Relaxed point defects in Al4Zn4Ag3LiMg4O16 (P1)

Each is one defect in a periodic cell, named by the atoms that it adds and removes. Nearby atoms may have rearranged, and its site needn't be the most stable one. Unless it was free, the lattice is the bulk crystal's, which may come from another functional.

Li in place of one O atom (Ag6Al8Li3Mg8O31Zn8, charge +3), loosely relaxed in r2SCAN:
64
Lattice="6.627 -0.3018 7.578 6.6327 7.5982 0.0049 -6.6747 7.5883 0.0044" pbc="T T T"
O -0.916 2.567 0.257
O -1.138 10.133 0.296
O -4.142 10.174 0.286
O 2.711 10.144 0.365
Li 0.841 1.574 0.644
O 2.217 13.155 0.622
Al 0.778 6.775 0.735
Ag 4.041 6.864 0.65
O -0.637 13.312 0.717
O -0.544 5.605 0.844
O 2.095 5.586 0.8
Ag -2.572 6.899 0.798
Li 0.817 3.887 1.145
Li 0.78 9.964 1.336
Al -2.63 10.081 1.275
Al 4.227 10.089 1.275
O 0.82 7.982 2.035
O 4.167 3.961 2.238
O 4.212 8.58 2.199
O -2.62 8.67 2.328
O 4.125 11.463 2.359
Mg 5.878 4.934 2.49
Zn 2.392 12.454 2.457
Mg -0.935 4.919 2.627
Zn 2.55 4.921 2.643
O 0.773 11.344 2.893
Zn -0.846 8.102 3.049
O 0.792 3.941 3.061
Mg 2.484 8.124 3.073
Zn 5.496 8.19 3.546
O 2.692 13.892 3.812
Mg 2.973 0.677 3.884
O -1.212 6.307 3.919
O 5.552 6.304 3.901
O 2.843 6.364 3.907
Ag 4.365 3.127 4.377
Al 0.791 10.445 4.423
Ag 4.073 10.545 4.49
O -0.564 9.324 4.562
O 2.174 9.35 4.564
Al 7.436 10.733 4.641
Ag 0.82 6.404 4.662
O 6.159 9.512 4.758
Al 4.183 6.163 5.035
O 8.879 9.774 4.97
Al 4.027 13.699 4.967
Ag 7.524 6.106 5.074
O 10.624 7.664 5.828
O 7.445 3.865 5.877
O 4.141 4.697 6
O 4.033 12.3 6.018
O 4.173 7.578 6.083
O 7.361 11.91 6.087
Mg 5.73 0.933 6.283
Zn 2.471 8.502 6.313
Mg 5.81 8.547 6.459
Zn 9.02 8.5 6.604
Mg 2.593 3.848 6.843
Zn 5.774 4.101 6.864
Mg 9.102 4.053 6.879
O 0.747 7.527 6.905
O 7.389 7.495 6.882
Zn 5.531 11.553 7.026
Al 7.42 13.426 7.415

Li in place of one O atom (Ag6Al8Li3Mg8O31Zn8, charge +2, atomic moments summing to 0.5 μB), relaxed in r2SCAN:
64
Lattice="6.627 -0.3018 7.578 6.6327 7.5982 0.0049 -6.6747 7.5883 0.0044" pbc="T T T"
O -1.059 2.637 0.171
O 2.607 10.222 0.238
O -3.959 10.281 0.202
O -1.071 10.27 0.209
Ag -2.605 7.537 0.467
O -4.334 5.766 0.699
O -0.703 5.764 0.707
O 2.074 5.781 0.727
Al 0.708 6.895 0.658
Ag 4.147 6.853 0.652
O -0.454 13.368 0.717
Al 0.894 14.507 0.67
Li -2.522 5.268 0.861
Li 0.889 2.328 1.189
Li 0.721 9.872 1.225
Al 4.108 10.112 1.184
Al -2.519 10.182 1.25
O 0.72 8.021 2.027
O 7.566 8.057 2.026
O 4.113 8.659 2.169
O 4.134 11.584 2.189
O -2.546 8.711 2.253
O 4.161 3.953 2.359
Zn 2.42 4.839 2.442
Mg 5.88 4.859 2.401
Mg -0.744 4.867 2.548
Zn 2.362 12.443 2.625
O 0.821 3.723 2.807
O 0.784 11.318 2.828
Mg 2.419 8.078 3.024
Zn 5.846 8.117 2.984
Mg 2.507 0.562 3.213
Zn -0.885 8.121 3.174
O 5.567 6.277 3.711
O -1.153 6.27 3.847
O 2.711 6.277 3.772
O 2.697 13.903 3.869
Al 0.774 10.451 4.374
Ag 4.115 10.538 4.415
Al 7.456 10.479 4.367
O 2.134 9.344 4.484
O 6.103 9.365 4.478
O 2.299 1.946 4.62
O -0.69 9.494 4.587
Al 4.161 6.26 4.715
Ag 4.176 3.417 4.775
Al 4.093 13.773 4.95
Ag 0.817 6.198 5.07
Ag 7.391 6.162 5.095
O 7.551 3.914 5.792
O 7.279 11.543 5.765
O 4.163 7.537 5.907
O 4.054 12.296 5.928
O 10.774 7.57 6.044
Mg 5.796 0.983 6.312
Zn 2.437 8.666 6.288
Mg 5.8 8.673 6.27
Zn 9.104 8.55 6.356
O 0.812 7.662 6.828
O 7.386 7.651 6.824
Zn 5.997 4.036 6.892
Mg 9.127 4.158 6.917
Zn 5.677 11.758 6.886
Mg 8.699 11.58 7.008

Li in place of one Al atom (Ag6Al7Li3Mg8O32Zn8, charge -1, atomic moments summing to 0.9 μB), relaxed in r2SCAN:
64
Lattice="6.627 -0.3018 7.578 6.6327 7.5982 0.0049 -6.6747 7.5883 0.0044" pbc="T T T"
O -1.039 2.642 0.246
O -4.022 10.282 0.228
O -1.028 10.275 0.22
Ag -2.546 6.817 0.33
O 2.642 10.257 0.259
O 2.182 5.792 0.722
Al 0.844 6.938 0.725
Ag 4.128 6.994 0.738
O -0.59 13.388 0.737
Al 0.747 14.539 0.733
O -0.509 5.821 0.858
O 2.091 13.4 0.863
Li 0.796 2.37 1.241
Li 0.81 9.949 1.247
Al -2.526 10.065 1.155
Al 4.122 10.169 1.243
O -2.536 8.499 2.009
O 0.81 8.106 2.059
O 7.479 8.123 2.052
O 4.152 3.814 2.297
O 4.103 8.729 2.261
O 4.123 11.586 2.298
Mg 5.817 4.864 2.444
Zn 2.448 4.856 2.492
Mg -0.802 4.912 2.556
Zn 2.39 12.477 2.608
O 0.788 3.746 2.861
O 0.771 11.343 2.872
Mg 2.51 0.502 3.11
Zn -0.883 8.101 3.103
Mg 2.471 8.049 3.17
Zn 5.786 8.047 3.156
O 5.576 6.244 3.739
O 2.665 6.243 3.772
O -1.146 6.296 3.909
O 2.705 13.91 3.929
Al 0.729 10.479 4.418
Al 7.488 10.489 4.413
O 2.291 1.863 4.534
Ag 4.114 3.441 4.548
O -0.715 9.468 4.544
Ag 4.103 10.503 4.471
O 2.092 9.38 4.561
O 6.117 9.404 4.573
Li 4.131 6.241 4.964
Al 4.101 13.79 5.001
Ag 0.923 6.222 5.084
Ag 7.297 6.198 5.083
O 7.453 3.906 5.867
O 7.449 11.51 5.865
O 4.081 12.306 5.977
O 10.778 7.6 6.079
O 4.12 7.782 6.17
Mg 5.768 1.061 6.324
O 4.107 4.748 6.345
Mg 5.833 8.642 6.344
Zn 9.124 8.636 6.346
Zn 2.397 8.605 6.36
Mg 9.099 4.144 6.919
O 0.711 7.66 6.867
O 7.466 7.663 6.866
Zn 5.775 11.75 6.885
Mg 2.375 4.144 7.034
Zn 5.856 4.158 7.001

Ag in place of one O atom (Ag7Al8Li2Mg8O31Zn8, charge +1), loosely relaxed in r2SCAN:
64
Lattice="6.627 -0.3018 7.578 6.6327 7.5982 0.0049 -6.6747 7.5883 0.0044" pbc="T T T"
O -1.072 2.676 0.187
O -3.869 10.26 0.151
O -0.902 10.31 0.237
O 2.501 10.256 0.366
Mg 1.055 11.672 0.536
Ag -2.417 6.953 0.607
O -0.497 5.689 0.72
O 2.239 5.732 0.73
Al 0.857 6.797 0.677
Ag 4.2 6.944 0.665
O -0.432 13.257 0.715
Al 0.82 14.557 0.679
O 2.141 13.372 0.842
Li 0.785 9.293 0.902
Li 0.785 2.387 1.19
Al -2.435 10.145 1.196
Al 4.091 10.197 1.199
O 7.503 8.135 2.004
O 0.814 7.881 2.08
O -2.484 8.648 2.129
O 4.141 8.706 2.164
O 4.201 3.923 2.296
O 4.158 11.574 2.303
Mg -0.775 4.908 2.514
Zn 2.478 4.85 2.501
Mg 5.821 4.961 2.512
Zn 2.563 12.6 2.663
O 0.839 11.467 2.762
O 0.839 3.832 2.963
Mg 2.52 0.64 3.11
Zn -0.852 8.073 3.127
Mg 2.487 8.12 3.075
Zn 5.838 8.218 3.061
O 2.797 6.335 3.78
O 5.586 6.387 3.8
O -1.115 6.272 3.919
O 2.72 14.052 3.914
Al 0.806 10.524 4.31
Ag 4.176 10.527 4.445
O 2.168 9.424 4.49
O -0.601 9.47 4.476
Al 7.526 10.551 4.513
O 2.32 1.928 4.572
Ag 4.311 3.377 4.617
O 6.16 9.431 4.574
Al 4.183 6.26 4.848
Al 4.106 13.884 4.983
Ag 0.943 6.07 5.106
Ag 7.443 6.206 5.137
O 7.478 3.94 5.773
O 3.961 12.381 5.913
O 4.174 7.625 5.98
O 7.374 11.481 6.039
O 10.821 7.663 6.092
Mg 5.842 1.098 6.277
Zn 2.471 8.616 6.29
Mg 5.825 8.636 6.308
Zn 9.171 8.721 6.349
Ag 3.201 4.603 6.546
Zn 5.554 11.782 6.719
Zn 5.755 4.14 6.787
O 0.789 7.665 6.809
Mg 9.07 4.112 6.891
O 7.466 7.706 6.943

Ag in place of one O atom (Ag7Al8Li2Mg8O31Zn8, charge +3), loosely relaxed in r2SCAN:
64
Lattice="6.627 -0.3018 7.578 6.6327 7.5982 0.0049 -6.6747 7.5883 0.0044" pbc="T T T"
O -1.065 2.696 0.158
O -3.95 10.284 0.187
O -0.977 10.314 0.242
O 2.588 10.378 0.266
Mg 1.179 11.792 0.408
Ag -2.49 6.642 0.499
Ag 4.226 6.934 0.649
O 2.209 5.785 0.738
Al 0.878 6.917 0.696
O -0.387 13.25 0.707
Al 0.807 14.593 0.675
O -0.492 5.797 0.77
O 2.171 13.461 0.865
Al -2.494 10.132 1.188
Al 4.109 10.221 1.201
Li 0.874 2.404 1.259
Li 0.604 9.599 1.274
O 7.467 8.151 2.007
O 0.798 7.978 2.098
O -2.508 8.617 2.132
O 4.118 8.713 2.137
O 4.175 3.94 2.275
O 4.196 11.6 2.291
Zn 2.457 4.863 2.473
Mg 5.84 4.914 2.475
Mg -0.76 4.947 2.575
O 0.857 11.38 2.703
Zn 2.562 12.555 2.675
O 0.832 3.822 2.934
Zn 5.815 8.215 3.031
Mg 2.477 0.544 3.083
Zn -0.863 8.037 3.137
Mg 2.468 8.153 3.067
O 2.775 6.345 3.783
O 5.583 6.326 3.804
O 2.726 14.001 3.919
O -1.076 6.291 3.977
Ag 4.152 2.748 4.283
Al 0.853 10.537 4.31
Ag 4.162 10.605 4.441
O 2.197 9.427 4.513
O -0.553 9.491 4.5
Al 7.439 10.534 4.474
O 2.221 1.883 4.568
O 6.094 9.403 4.561
Al 4.172 6.467 4.776
Al 4.113 13.889 4.999
Ag 7.456 6.289 5.149
Ag 1.006 6.016 5.193
O 7.504 3.998 5.746
O 3.984 12.4 5.943
O 7.36 11.464 5.998
O 4.165 7.634 6.053
O 10.797 7.697 6.078
Mg 5.848 1.071 6.279
Zn 2.443 8.66 6.319
Mg 5.83 8.675 6.345
Ag 3.346 4.328 6.355
Zn 9.128 8.681 6.401
O 0.791 7.668 6.793
Zn 5.542 11.759 6.77
Mg 9.102 4.158 6.904
O 7.457 7.739 6.922
Zn 6.088 4.089 7.031

Ag in place of one O atom (Ag7Al8Li2Mg8O31Zn8, charge +2, atomic moments summing to 0.7 μB), loosely relaxed in r2SCAN:
64
Lattice="6.627 -0.3018 7.578 6.6327 7.5982 0.0049 -6.6747 7.5883 0.0044" pbc="T T T"
O -1.104 2.682 0.157
O -3.894 10.277 0.17
O -0.91 10.331 0.234
O 2.51 10.285 0.34
Mg 1.055 11.688 0.533
Ag -2.455 6.851 0.571
O -0.505 5.722 0.74
O 2.224 5.739 0.723
Al 0.861 6.825 0.687
Ag 4.193 6.939 0.664
O -0.425 13.262 0.717
Al 0.819 14.565 0.681
O 2.152 13.385 0.829
Li 0.79 9.321 0.915
Li 0.838 2.396 1.231
Al -2.439 10.147 1.187
Al 4.081 10.196 1.206
O 7.499 8.135 2.011
O 0.819 7.901 2.089
O -2.477 8.622 2.092
O 4.14 8.7 2.164
O 4.195 3.927 2.297
O 4.164 11.581 2.295
Mg -0.773 4.916 2.541
Zn 2.468 4.853 2.482
Mg 5.822 4.961 2.508
Zn 2.561 12.594 2.663
O 0.842 11.468 2.754
O 0.84 3.824 2.951
Mg 2.525 0.628 3.096
Zn -0.851 8.069 3.121
Mg 2.482 8.132 3.085
Zn 5.838 8.201 3.058
O 2.788 6.327 3.787
O 5.583 6.356 3.838
O -1.098 6.282 3.936
O 2.729 14.05 3.904
Al 0.814 10.532 4.301
Ag 4.192 10.543 4.439
Ag 4.259 3.187 4.516
O 2.18 9.442 4.503
O -0.582 9.466 4.486
Al 7.507 10.546 4.502
O 2.314 1.929 4.575
O 6.157 9.413 4.57
Al 4.165 6.346 4.845
Al 4.11 13.883 4.982
Ag 0.951 6.063 5.137
Ag 7.477 6.253 5.143
O 7.456 3.968 5.758
O 3.963 12.379 5.908
O 4.16 7.646 6.022
O 7.386 11.478 6.029
O 10.812 7.663 6.091
Mg 5.843 1.074 6.274
Zn 2.448 8.651 6.306
Mg 5.823 8.661 6.321
Zn 9.162 8.696 6.361
Ag 3.208 4.523 6.496
Zn 5.554 11.794 6.726
O 0.792 7.667 6.809
Zn 5.854 4.112 6.877
Mg 9.071 4.123 6.88
O 7.456 7.725 6.952

Ag in place of one Mg atom (Ag7Al8Li2Mg7O32Zn8, charge -1), relaxed in r2SCAN:
64
Lattice="6.627 -0.3018 7.578 6.6327 7.5982 0.0049 -6.6747 7.5883 0.0044" pbc="T T T"
O -1.08 2.67 0.216
O -1.069 10.226 0.244
O -3.984 10.253 0.235
O 2.566 10.102 0.324
Ag -2.43 6.906 0.541
Al 0.814 6.927 0.723
Ag 4.175 6.965 0.686
Al 0.757 14.614 0.743
O -0.503 5.769 0.836
O 2.18 5.813 0.796
O -0.511 13.389 0.769
O -4.436 6.141 1.144
Li 0.791 2.418 1.222
Li 0.807 9.956 1.215
Al -2.529 10.112 1.248
Al 4.074 10.155 1.209
O 7.384 8.238 2.028
O 0.776 8.061 2.08
O -2.558 8.646 2.218
O 4.065 8.697 2.213
O 4.158 3.945 2.279
O 4.12 11.549 2.291
Zn 2.44 4.852 2.537
Mg 5.852 4.887 2.474
Mg -0.829 4.901 2.554
Zn 2.407 12.452 2.592
O 0.792 3.758 2.847
O 0.771 11.36 2.909
Mg 2.445 0.378 3.028
Mg 2.438 8.089 3.122
Zn 5.747 8.172 3.065
Zn -0.893 8.11 3.157
O 5.554 6.35 3.734
O 2.774 6.296 3.848
O -1.13 6.282 3.926
O 2.713 13.86 3.975
Al 7.39 10.425 4.368
Al 0.771 10.474 4.446
O 8.73 9.282 4.499
Ag 4.046 10.624 4.492
Ag 3.901 2.99 4.574
O 2.127 9.36 4.558
O 5.979 9.398 4.552
O -0.648 9.452 4.584
Al 4.214 6.239 4.876
Al 4.115 13.793 5.028
Ag 7.391 6.147 5.093
Ag 0.895 6.087 5.184
O 4.526 4.782 5.774
O 7.234 11.468 5.752
O 7.548 3.899 5.887
O 4.133 7.622 5.986
O 10.773 7.623 6.076
O 4.088 12.342 6.053
Mg 5.775 1.061 6.333
Mg 5.78 8.642 6.335
Zn 2.451 8.607 6.36
Zn 9.072 8.627 6.355
O 0.746 7.682 6.841
Ag 2.542 4.355 6.889
O 7.386 7.626 6.854
Zn 5.903 4.143 6.966
Mg 9.135 4.157 6.989
Zn 5.766 11.721 6.956

Ag in place of one Zn atom (Ag7Al8Li2Mg8O32Zn7, charge -1), relaxed in r2SCAN:
64
Lattice="6.627 -0.3018 7.578 6.6327 7.5982 0.0049 -6.6747 7.5883 0.0044" pbc="T T T"
O -3.994 10.249 0.249
O -1.077 10.243 0.231
O 2.688 10.269 0.24
O -0.968 2.468 0.34
Ag -2.601 6.924 0.573
Al 0.817 7.003 0.731
Ag 4.107 6.984 0.67
Al 0.784 14.516 0.734
O 2.125 5.814 0.764
O -0.585 13.407 0.808
O 2.101 13.357 0.83
O -0.591 6.048 1.007
Li 0.789 2.346 1.224
Li 0.799 9.988 1.219
Al -2.532 10.118 1.246
Al 4.164 10.134 1.232
O 0.844 8.2 2.039
O 7.49 8.064 2.087
O -2.534 8.659 2.232
O 4.121 8.68 2.238
O 4.13 3.948 2.282
O 4.128 11.539 2.302
Mg -0.826 4.904 2.519
Zn 2.414 4.871 2.509
Mg 5.825 4.883 2.505
Zn 2.416 12.465 2.586
O 0.769 11.339 2.841
O 0.789 3.783 2.907
Zn -0.841 8.043 3.082
Mg 2.468 8.137 3.09
Zn 5.8 8.103 3.115
Mg 2.503 0.499 3.169
O 5.465 6.276 3.841
O 2.687 6.356 3.765
O -1.149 6.258 3.918
O 2.7 13.887 3.93
Al 0.848 10.446 4.379
Al 7.448 10.488 4.444
O 2.211 9.353 4.546
Ag 4.122 10.613 4.497
O 2.215 1.837 4.564
Ag 4.284 3.014 4.563
O -0.529 9.352 4.558
O 6.075 9.396 4.57
Al 4.036 6.235 4.893
Al 4.097 13.788 5.007
Ag 0.825 6.147 5.087
Ag 7.34 6.113 5.184
O 7.723 3.925 5.723
O 3.72 4.805 5.82
O 7.379 11.493 5.9
O 4.13 7.629 5.987
O 10.799 7.627 6.046
O 4.101 12.349 6.048
Mg 5.781 8.628 6.341
Mg 5.839 1.03 6.352
Zn 2.454 8.618 6.361
Zn 9.132 8.638 6.357
Ag 5.727 4.253 6.802
O 7.445 7.699 6.849
O 0.802 7.616 6.859
Mg 2.362 4.13 6.985
Mg 9.131 4.15 6.982
Zn 5.756 11.752 6.964

Ag in place of one Al atom (Ag7Al7Li2Mg8O32Zn8, charge -2), loosely relaxed in r2SCAN:
64
Lattice="6.627 -0.3018 7.578 6.6327 7.5982 0.0049 -6.6747 7.5883 0.0044" pbc="T T T"
O 2.609 2.752 0.248
O -0.976 2.563 0.328
O 2.586 10.184 0.336
O -0.982 10.336 0.251
O 2.185 5.828 0.642
Ag -2.51 6.784 0.57
Al 0.836 6.949 0.711
O -0.586 13.418 0.677
Al 0.766 14.541 0.715
Ag 4.131 7 0.788
O 2.073 13.366 0.835
O -0.469 5.78 0.861
Al -2.528 10.062 1.111
Al 4.127 10.184 1.231
Li 0.81 2.371 1.253
Li 0.788 9.966 1.261
O 0.765 8.147 2.014
O 7.53 8.139 2.017
O 4.147 3.89 2.178
O -2.541 8.647 2.17
Mg 5.845 4.835 2.348
O 4.104 8.765 2.273
O 4.124 11.61 2.273
Zn 2.417 4.807 2.377
Mg -0.796 4.913 2.573
Zn 2.389 12.498 2.607
O 0.779 3.723 2.86
O 0.777 11.335 2.864
Mg 2.509 0.503 3.136
Zn -0.884 8.106 3.125
Mg 2.434 8.147 3.103
Zn 5.818 8.139 3.092
O 2.493 6.31 3.506
O 5.694 6.306 3.515
O -1.129 6.293 3.924
O 2.692 13.904 3.944
Ag 4.11 3.351 4.335
Al 0.739 10.487 4.418
Al 7.483 10.481 4.418
Ag 4.108 10.56 4.447
O -0.636 9.417 4.58
O 2.123 9.414 4.554
O 6.089 9.425 4.576
O 8.853 9.399 4.572
Al 4.103 13.804 4.996
Ag 1.074 6.237 5.129
Ag 7.126 6.211 5.128
Ag 4.067 6.096 5.21
O 7.478 3.932 5.847
O 7.448 11.518 5.854
O 4.091 12.319 5.966
O 10.775 7.602 6.085
Mg 5.757 1.062 6.343
O 4.135 4.116 6.382
Zn 9.124 8.631 6.367
Zn 2.346 8.663 6.375
Mg 5.852 8.701 6.373
O 4.108 8.021 6.489
O 0.701 7.649 6.843
O 7.45 7.656 6.844
Mg 9.114 4.165 6.886
Zn 5.777 11.772 6.859
Zn 5.911 4.092 7.042
Mg 2.366 4.066 7.056

Ag in place of one Al atom (Ag7Al7Li2Mg8O32Zn8, charge -1, atomic moments summing to 0.9 μB), loosely relaxed in r2SCAN:
64
Lattice="6.627 -0.3018 7.578 6.6327 7.5982 0.0049 -6.6747 7.5883 0.0044" pbc="T T T"
O -1.056 10.283 0.215
O -0.962 2.594 0.3
O 2.636 10.205 0.305
O -4.042 10.32 0.251
Ag -2.488 6.863 0.551
O 2.185 5.832 0.655
Al 0.839 6.968 0.711
O -0.571 13.397 0.714
Al 0.776 14.533 0.714
Ag 4.148 6.998 0.757
O 2.107 13.389 0.84
O -0.47 5.811 0.882
Li 0.774 9.974 1.219
Al -2.542 10.098 1.177
Al 4.158 10.181 1.228
Li 0.813 2.35 1.269
O 7.496 8.113 2.039
O 0.773 8.17 2.015
O 4.14 3.913 2.247
O -2.549 8.654 2.188
O 4.134 8.755 2.255
O 4.136 11.598 2.279
Zn 2.406 4.834 2.376
Mg 5.841 4.866 2.406
Mg -0.803 4.918 2.573
Zn 2.404 12.486 2.593
O 0.796 3.758 2.891
O 0.773 11.346 2.86
Mg 2.497 0.49 3.135
Zn -0.875 8.129 3.115
Zn 5.801 8.092 3.139
Mg 2.441 8.245 3.082
O 2.479 6.402 3.497
O 5.605 6.271 3.66
O -1.124 6.312 3.922
O 2.714 13.895 3.935
Ag 4.116 3.217 4.429
Al 0.745 10.513 4.425
Al 7.481 10.48 4.438
Ag 4.121 10.571 4.457
O -0.643 9.444 4.583
O 2.124 9.442 4.569
O 6.091 9.422 4.582
O 8.863 9.403 4.57
Ag 3.77 5.87 5.035
Al 4.111 13.807 5.006
Ag 0.912 6.181 5.076
Ag 7.262 6.227 5.076
O 7.494 3.958 5.851
O 7.476 11.516 5.881
O 4.115 12.327 5.98
O 10.786 7.614 6.083
O 4.065 7.799 6.22
Mg 5.787 1.052 6.347
Mg 5.778 8.628 6.34
O 4.207 4.331 6.394
Zn 9.115 8.616 6.371
Zn 2.382 8.652 6.378
O 0.734 7.636 6.835
O 7.432 7.67 6.842
Mg 9.134 4.165 6.89
Zn 5.788 11.748 6.886
Mg 2.405 4.089 7.076
Zn 5.979 4.114 7.08

Mg in place of one O atom (Ag6Al8Li2Mg9O31Zn8, charge +2), loosely relaxed in r2SCAN:
64
Lattice="6.627 -0.3018 7.578 6.6327 7.5982 0.0049 -6.6747 7.5883 0.0044" pbc="T T T"
O 2.528 10.29 0.008
O -1.154 2.657 0.167
O -4.051 10.214 0.225
O -1.073 10.268 0.196
Ag -2.581 6.837 0.622
Al 0.862 6.845 0.641
O -0.498 5.762 0.733
O 2.307 5.794 0.653
O 1.968 13.356 0.746
Al 0.69 14.529 0.683
O -0.819 13.506 0.76
Al 3.947 10.281 1.077
Li 0.714 2.351 1.228
Li 0.837 9.993 1.219
Al -2.562 10.144 1.182
O 0.756 8.058 1.908
Ag 4.777 7.438 2.007
O 7.497 8.049 2.071
O -2.515 8.65 2.107
O 4.031 11.719 2.1
O 4.123 3.968 2.226
O 3.602 9.041 2.233
Mg -0.857 4.891 2.435
Mg 5.843 4.811 2.492
Zn 2.412 4.874 2.488
Zn 2.306 12.504 2.526
O 0.775 3.8 2.827
O 0.748 11.305 2.828
Zn -0.876 8.1 3.034
Mg 2.579 0.502 3.052
Mg 2.23 8.177 3.226
Zn 6.53 7.914 3.737
O -1.208 6.274 3.796
O 2.777 6.346 3.78
O 2.571 13.898 3.912
O 5.625 6.186 3.951
Ag 4.067 10.537 4.213
Ag 4.072 3.032 4.433
Al 0.685 10.527 4.421
Al 7.453 10.567 4.392
O -0.667 9.393 4.52
O 8.769 9.387 4.481
O 2.066 9.476 4.693
O 6.062 9.501 4.675
Al 4.119 6.195 4.94
Al 4.042 13.754 4.858
Ag 0.781 6.286 4.972
Ag 7.537 6.462 5.663
O 7.338 4.082 5.771
O 7.405 11.668 5.769
O 4.035 4.757 5.965
O 4.073 7.602 6.006
O 4.03 12.355 6.028
O 10.739 7.457 6.126
Mg 5.704 1.043 6.293
Zn 8.942 8.528 6.29
Zn 2.377 8.527 6.392
Mg 5.667 8.622 6.374
Mg 8.969 3.969 6.819
O 0.65 7.649 6.84
Zn 5.784 11.631 6.791
Mg 2.372 4.207 6.874
Zn 5.704 4.151 6.885
Mg 10.654 6.076 7.514

Mg in place of one O atom (Ag6Al8Li2Mg9O31Zn8, charge +4), relaxed in r2SCAN:
64
Lattice="6.627 -0.3018 7.578 6.6327 7.5982 0.0049 -6.6747 7.5883 0.0044" pbc="T T T"
O -1.072 10.162 0.242
O -0.988 2.653 0.307
O -4.055 10.23 0.327
O 2.663 10.176 0.252
Al 0.784 14.089 0.272
Ag 4.064 6.93 0.562
Ag -2.587 6.918 0.724
Al 0.787 6.893 0.703
O 2.161 13.195 0.695
O -0.542 5.7 0.829
O 2.111 5.679 0.779
O -0.643 13.312 0.765
Li 0.775 4.44 0.94
Mg 0.818 2.111 1.036
Li 0.781 9.936 1.295
Al -2.511 10.082 1.272
Al 4.108 10.102 1.255
O 0.83 8.042 2.03
O 4.091 8.578 2.163
O 4.179 3.909 2.3
O -2.489 8.619 2.255
O 4.074 11.45 2.363
Mg 5.86 4.86 2.526
Zn 2.367 12.388 2.532
Mg -0.968 4.879 2.573
Zn 2.582 4.909 2.577
O 0.78 3.615 2.692
O 0.76 11.321 2.971
Zn -0.763 8.07 3.125
Mg 2.418 8.096 3.141
Zn 5.399 8.061 3.431
Mg 3.075 0.512 3.727
O -1.097 6.249 3.931
O 5.489 6.222 3.907
O 2.728 6.303 3.919
O 2.763 13.786 3.862
Al 7.446 10.501 4.377
Ag 4.304 3.033 4.46
Al 0.787 10.44 4.515
Ag 4.09 10.513 4.506
O -0.555 9.304 4.637
O 2.161 9.333 4.64
O 6.117 9.369 4.576
O 2.23 1.929 4.665
Al 4.105 6.139 5.024
Ag 0.822 6.163 5.039
Al 4.131 13.657 4.988
Ag 7.504 6.074 5.052
O 10.696 7.619 5.849
O 7.385 11.6 5.803
O 7.452 3.828 6.017
O 4.042 4.693 6.012
O 4.146 12.264 6.034
O 4.147 7.57 6.054
Mg 5.707 0.998 6.372
Zn 9.029 8.537 6.445
Zn 2.518 8.568 6.39
Mg 5.809 8.562 6.372
Zn 5.689 4.173 6.83
O 7.402 7.538 6.816
Mg 2.445 3.939 6.852
Mg 9.204 4.099 6.885
Zn 5.746 11.575 6.936
O 0.743 7.84 7.34

Mg in place of one O atom (Ag6Al8Li2Mg9O31Zn8, charge +3, atomic moments summing to 0.4 μB), relaxed in r2SCAN:
64
Lattice="6.627 -0.3018 7.578 6.6327 7.5982 0.0049 -6.6747 7.5883 0.0044" pbc="T T T"
O -1.095 10.189 0.207
O 2.685 10.206 0.221
O 2.588 2.646 0.319
O -0.965 2.659 0.3
Al 0.763 14.256 0.613
Ag -2.539 6.882 0.688
Al 0.809 6.902 0.711
Ag 4.098 6.906 0.675
O -0.514 5.697 0.832
O 2.119 5.673 0.777
O -0.619 13.27 0.794
O 2.143 13.26 0.78
Li 0.791 4.398 0.924
Mg 0.798 2.031 1.096
Al -2.526 10.088 1.243
Al 4.123 10.113 1.244
Li 0.792 9.912 1.27
O 0.834 8.044 2.053
O -2.496 8.609 2.206
O 4.114 8.625 2.205
O 4.151 3.881 2.316
O 4.098 11.487 2.326
Mg 5.836 4.807 2.54
Mg -0.935 4.902 2.602
Zn 2.56 4.905 2.598
Zn 2.382 12.363 2.578
O 0.782 3.635 2.708
O 0.763 11.303 2.964
Zn -0.796 8.092 3.137
Zn 5.664 8.01 3.215
Mg 2.448 8.104 3.161
Mg 2.756 0.42 3.347
O 5.472 6.204 3.884
O -1.1 6.286 3.947
O 2.703 6.302 3.928
O 2.761 13.775 3.916
Al 7.446 10.447 4.36
Ag 4.18 2.955 4.492
O 6.087 9.343 4.54
Al 0.782 10.445 4.519
Ag 4.12 10.523 4.484
O -0.579 9.339 4.641
O 2.161 9.352 4.646
O 8.828 9.384 4.56
Ag 7.451 6.129 5.042
Al 4.098 6.159 5.005
Al 4.141 13.723 5.029
Ag 0.808 6.192 5.145
O 7.435 11.531 5.776
O 7.454 3.87 5.994
O 4.039 4.706 6.006
O 4.165 12.267 6.011
O 4.139 7.563 6.071
O 10.746 7.567 6.054
Mg 5.801 8.573 6.341
Mg 5.727 1.004 6.376
Zn 2.506 8.557 6.385
Zn 9.068 8.556 6.385
Zn 5.687 4.174 6.824
O 7.415 7.575 6.837
Mg 2.424 4.029 6.911
Mg 9.217 4.109 6.867
Zn 5.803 11.62 6.9
O 0.747 7.815 7.237
